Relaxed crystal structures

SrLaNiRuO6 (Pc), relaxed in r2SCAN:
{"group": "Pc", "cell": {"a": 5.546, "b": 5.552, "c": 9.618, "beta": 125.28}, "sites": [["Sr", "2a", 0, 0.2246, 0], ["La", "2a", 0.4887, 0.2852, 0.4989], ["Ni", "2a", 0.244, 0.247, 0.7499], ["Ru", "2a", 0.7447, 0.2471, 0.2498], ["O", "2a", 0.0664, 0.0425, 0.2882], ["O", "2a", 0.4445, 0.4672, 0.221], ["O", "2a", 0.5045, 0.0344, 0.7131], ["O", "2a", 0.5567, 0.2607, 0.005], ["O", "2a", 0.9216, 0.2416, 0.4953], ["O", "2a", 0.9934, 0.4773, 0.7803]]}

Sr10MnRu4O20 (I4/mmm), relaxed in r2SCAN:
{"group": "I4/mmm", "cell": {"a": 3.88, "c": 63.131}, "sites": [["Sr", "4e", 0, 0, 0.069], ["Sr", "4e", 0, 0, 0.1284], ["Sr", "4e", 0, 0, 0.2709], ["Sr", "4e", 0, 0, 0.3298], ["Sr", "4e", 0, 0, 0.4726], ["Mn", "2a", 0, 0, 0], ["Ru", "4e", 0, 0, 0.1997], ["Ru", "4e", 0, 0, 0.401], ["O", "4c", 0, 0.5, 0], ["O", "4e", 0, 0, 0.0307], ["O", "4e", 0, 0, 0.1671], ["O", "4e", 0, 0, 0.2322], ["O", "4e", 0, 0, 0.3684], ["O", "4e", 0, 0, 0.4331], ["O", "8g", 0, 0.5, 0.0991], ["O", "8g", 0, 0.5, 0.1997]]}

Sr10MnRu4O20 (I4/m), relaxed in r2SCAN:
{"group": "I4/m", "cell": {"a": 8.757, "c": 12.527}, "sites": [["Mn", "2a", 0, 0, 0], ["Ru", "8h", 0.4003, 0.8007, 0], ["Sr", "4e", 0, 0, 0.3532], ["Sr", "16i", 0.4002, 0.7975, 0.3561], ["O", "8h", 0.2042, 0.8997, 0], ["O", "8h", 0.6007, 0.6993, 0], ["O", "4c", 0, 0.5, 0], ["O", "4e", 0, 0, 0.1542], ["O", "16i", 0.3998, 0.7972, 0.1618]]}

BaMn2Ru4O11 (C2/c), relaxed in r2SCAN:
{"group": "C2/c", "cell": {"a": 5.949, "b": 10.159, "c": 13.418, "beta": 89.15}, "sites": [["Ba", "4e", 0, 0.8338, 0.25], ["Mn", "4c", 0.25, 0.25, 0], ["Mn", "4e", 0, 0.1679, 0.25], ["Ru", "4a", 0, 0, 0], ["Ru", "4d", 0.25, 0.25, 0.5], ["Ru", "8f", -0.0008, 0.4981, 0.6492], ["O", "4e", 0, 0.3551, 0.25], ["O", "8f", -0.0097, 0.3267, 0.5775], ["O", "8f", -0.0119, 0.1719, 0.4175], ["O", "8f", 0.22, 0.4228, 0.7488], ["O", "8f", 0.2459, 0.0895, 0.9217], ["O", "8f", 0.2588, 0.4153, 0.4185]]}

BaMn2Ru4O11 (P63mc), relaxed in r2SCAN:
{"group": "P6_3mc", "cell": {"a": 5.873, "c": 13.656}, "sites": [["Ba", "2b", "1/3", "2/3", 0.2558], ["Mn", "2b", "1/3", "2/3", 0.7316], ["Mn", "2a", 0, 0, 0.3563], ["Ru", "2a", 0, 0, 0.1558], ["Ru", "6c", 0.4932, 0.5068, -0.0015], ["O", "2b", "1/3", "2/3", 0.578], ["O", "2b", "1/3", "2/3", 0.909], ["O", "6c", 0.1706, 0.8294, 0.0835], ["O", "6c", 0.1716, 0.8284, 0.4202], ["O", "6c", 0.8518, 0.1482, 0.25]]}
